Relaxed surfaces of O5Th3AsLi (P4/nmm)

Miller indices refer to the conventional cell with roughly a = 4.0 Å, c = 20.2 Å. A slab's termination, or an adsorbate's site, needn't be the most stable one. Unless it was free, the lattice is the bulk crystal's, which may come from another functional.

A (104) slab (8 As, 8 Li, 40 O and 24 Th atoms), relaxed in r2SCAN:
80
Lattice="3.962 0 0 0 25.6644 0 0 0 27.1978" pbc="T T F"
O 2.972 10.869 7.895
Li 2.972 4.702 8.047
O 0.991 14.294 8.039
O 2.972 17.689 8.242
O 0.991 21.066 8.423
O 2.972 24.408 8.528
As 2.972 2.151 8.702
Th 2.972 8.65 8.669
Th 0.991 12.04 8.691
As 0.991 6.32 8.916
Th 2.972 15.432 8.87
Th 0.991 18.83 9.075
Th 2.972 22.214 9.245
Th 0.991 25.571 9.26
O 0.991 9.664 9.353
Li 0.991 3.455 9.529
O 2.972 13.087 9.567
O 0.991 16.476 9.762
O 2.972 19.874 9.97
O 0.991 23.263 10.127
O 2.972 8.481 10.898
O 0.991 11.852 11.041
Li 2.972 2.385 11.193
O 2.972 15.277 11.248
O 0.991 18.677 11.456
Th 2.972 6.06 11.596
O 2.972 22.079 11.625
Th 0.991 9.527 11.811
As 2.972 25.518 11.817
Th 2.972 12.958 11.951
Th 0.991 16.379 12.124
As 0.991 3.804 12.223
Th 2.972 19.821 12.347
O 0.991 7.216 12.402
Th 0.991 23.22 12.46
O 2.972 10.639 12.635
Li 0.991 1.216 12.79
O 0.991 14.032 12.811
O 2.972 17.453 13.023
O 0.991 20.853 13.226
O 2.972 6.01 13.972
O 0.991 9.41 14.175
O 2.972 12.831 14.386
Li 2.972 25.647 14.408
O 0.991 16.224 14.562
Th 2.972 3.643 14.738
O 2.972 19.647 14.796
Th 0.991 7.042 14.851
As 2.972 23.059 14.975
Th 2.972 10.484 15.074
Th 0.991 13.905 15.246
As 0.991 1.345 15.381
Th 2.972 17.336 15.386
O 0.991 4.784 15.573
Th 0.991 20.803 15.602
O 2.972 8.186 15.742
O 0.991 11.586 15.95
Li 0.991 24.478 16.004
O 2.972 15.011 16.157
O 0.991 18.382 16.3
O 2.972 3.6 17.071
O 0.991 6.989 17.228
O 2.972 10.387 17.436
O 0.991 13.776 17.63
Li 2.972 23.408 17.669
O 2.972 17.199 17.845
Th 2.972 1.292 17.937
Th 0.991 4.649 17.953
Th 2.972 8.033 18.123
Th 0.991 11.431 18.328
As 2.972 20.543 18.282
Th 2.972 14.823 18.506
Th 0.991 18.213 18.529
As 0.991 24.712 18.496
O 0.991 2.455 18.67
O 2.972 5.796 18.775
O 0.991 9.173 18.956
O 2.972 12.569 19.158
Li 0.991 22.161 19.151
O 0.991 15.994 19.302

A (001) slab (2 As, 2 Li, 10 O and 6 Th atoms), relaxed in r2SCAN:
20
Lattice="3.962 0 0 0 3.962 0 0 0 35.8067" pbc="T T F"
Li 2.972 0.991 8.054
As 2.972 2.972 9.452
Th 0.991 0.991 10.949
O 2.972 0.991 12.308
O 0.991 2.972 12.319
Th 2.972 2.972 13.701
O 2.972 0.991 15.099
O 0.991 2.972 15.106
Th 0.991 0.991 16.503
O 2.972 0.991 17.901
O 0.991 2.972 17.906
Th 2.972 2.972 19.304
O 2.972 0.991 20.701
O 0.991 2.972 20.708
Th 0.991 0.991 22.106
O 2.972 0.991 23.487
O 0.991 2.972 23.499
Th 2.972 2.972 24.858
As 0.991 0.991 26.355
Li 0.991 2.972 27.753

A (103) slab (6 As, 6 Li, 30 O and 18 Th atoms), relaxed in r2SCAN:
60
Lattice="3.962 0 0 0 23.426 0 0 0 25.8527" pbc="T T F"
As 2.972 5.311 7.868
O 2.972 1.998 8.138
Li 0.991 6.703 8.172
O 0.991 22.179 8.471
Th 0.991 3.289 8.7
O 2.972 18.842 8.71
O 0.991 15.486 8.978
Th 2.972 23.419 9.146
O 2.972 12.099 9.3
Th 0.991 20.054 9.384
Th 2.972 16.7 9.663
O 0.991 1.14 9.917
Th 0.991 13.347 9.93
Li 2.972 6.137 10.213
O 2.972 21.204 10.161
Th 2.972 10.008 10.365
O 0.991 17.859 10.409
O 2.972 14.509 10.663
O 0.991 11.107 10.898
As 0.991 7.76 10.961
As 2.972 3.641 11.305
O 2.972 0.206 11.555
O 0.991 20.25 11.787
Li 0.991 5.188 11.998
O 2.972 16.897 12.057
Th 0.991 1.471 12.194
O 0.991 13.502 12.294
Th 2.972 21.461 12.482
O 2.972 10.17 12.601
Th 0.991 18.079 12.791
Th 2.972 14.701 13.062
O 0.991 22.61 13.252
Th 0.991 11.319 13.37
O 2.972 19.278 13.559
Th 2.972 7.883 13.659
O 0.991 15.883 13.795
Li 2.972 4.166 13.855
O 2.972 12.53 14.065
O 0.991 9.148 14.297
As 0.991 5.713 14.548
As 2.972 1.594 14.892
O 2.972 21.674 14.954
O 0.991 18.271 15.189
O 2.972 14.921 15.444
Th 0.991 22.772 15.487
Li 0.991 3.217 15.64
O 0.991 11.576 15.692
O 2.972 8.214 15.935
Th 2.972 19.433 15.923
Th 0.991 16.08 16.19
Th 2.972 12.726 16.469
O 0.991 20.682 16.553
Th 0.991 9.361 16.707
O 2.972 17.295 16.874
O 0.991 13.938 17.143
Th 2.972 6.065 17.153
O 2.972 10.601 17.381
Li 2.972 2.651 17.681
O 0.991 7.356 17.715
As 0.991 4.044 17.984

A (102) slab (6 As, 6 Li, 30 O and 18 Th atoms), relaxed in r2SCAN:
60
Lattice="3.962 0 0 0 21.6862 0 0 0 26.4815" pbc="T T F"
O 0.991 1.278 7.869
Th 2.972 12.537 8.163
O 0.991 13.641 8.209
Th 2.972 2.62 8.483
Li 2.972 8.797 8.607
O 2.972 19.831 8.713
O 0.991 3.76 8.865
As 0.991 10.479 9.022
Th 0.991 21.108 9.203
O 0.991 16.621 9.519
O 2.972 0.741 9.745
As 2.972 6.684 9.942
Th 2.972 17.874 9.997
O 2.972 13.242 10.203
Li 0.991 8.168 10.435
O 0.991 19.15 10.554
O 2.972 3.289 10.664
Th 0.991 14.603 10.697
Th 0.991 4.726 10.98
O 2.972 15.792 11.259
O 0.991 0.035 11.529
Th 2.972 11.146 11.717
O 0.991 12.503 12.032
Th 2.972 1.383 12.093
Li 2.972 7.563 12.326
O 2.972 18.41 12.302
O 0.991 2.605 12.582
As 0.991 9.192 12.911
Th 0.991 19.742 12.857
O 0.991 15.123 13.057
O 2.972 21.011 13.425
As 2.972 5.256 13.571
Th 2.972 16.392 13.625
O 2.972 11.843 13.9
Li 0.991 6.885 14.156
O 0.991 17.724 14.18
O 2.972 1.944 14.45
Th 0.991 13.064 14.389
Th 0.991 3.302 14.765
O 2.972 14.413 14.953
O 0.991 20.341 15.223
Th 2.972 9.722 15.501
O 0.991 11.159 15.818
Th 2.972 21.531 15.784
O 2.972 16.984 15.928
Li 2.972 6.279 16.047
O 0.991 1.206 16.278
As 0.991 7.763 16.539
Th 0.991 18.26 16.485
O 0.991 13.706 16.737
O 2.972 19.513 16.963
Th 2.972 15.026 17.279
As 2.972 3.969 17.459
O 2.972 10.687 17.617
O 0.991 16.303 17.769
Li 0.991 5.651 17.874
Th 0.991 11.828 17.999
O 2.972 0.806 18.272
Th 0.991 1.911 18.319
O 2.972 13.169 18.612
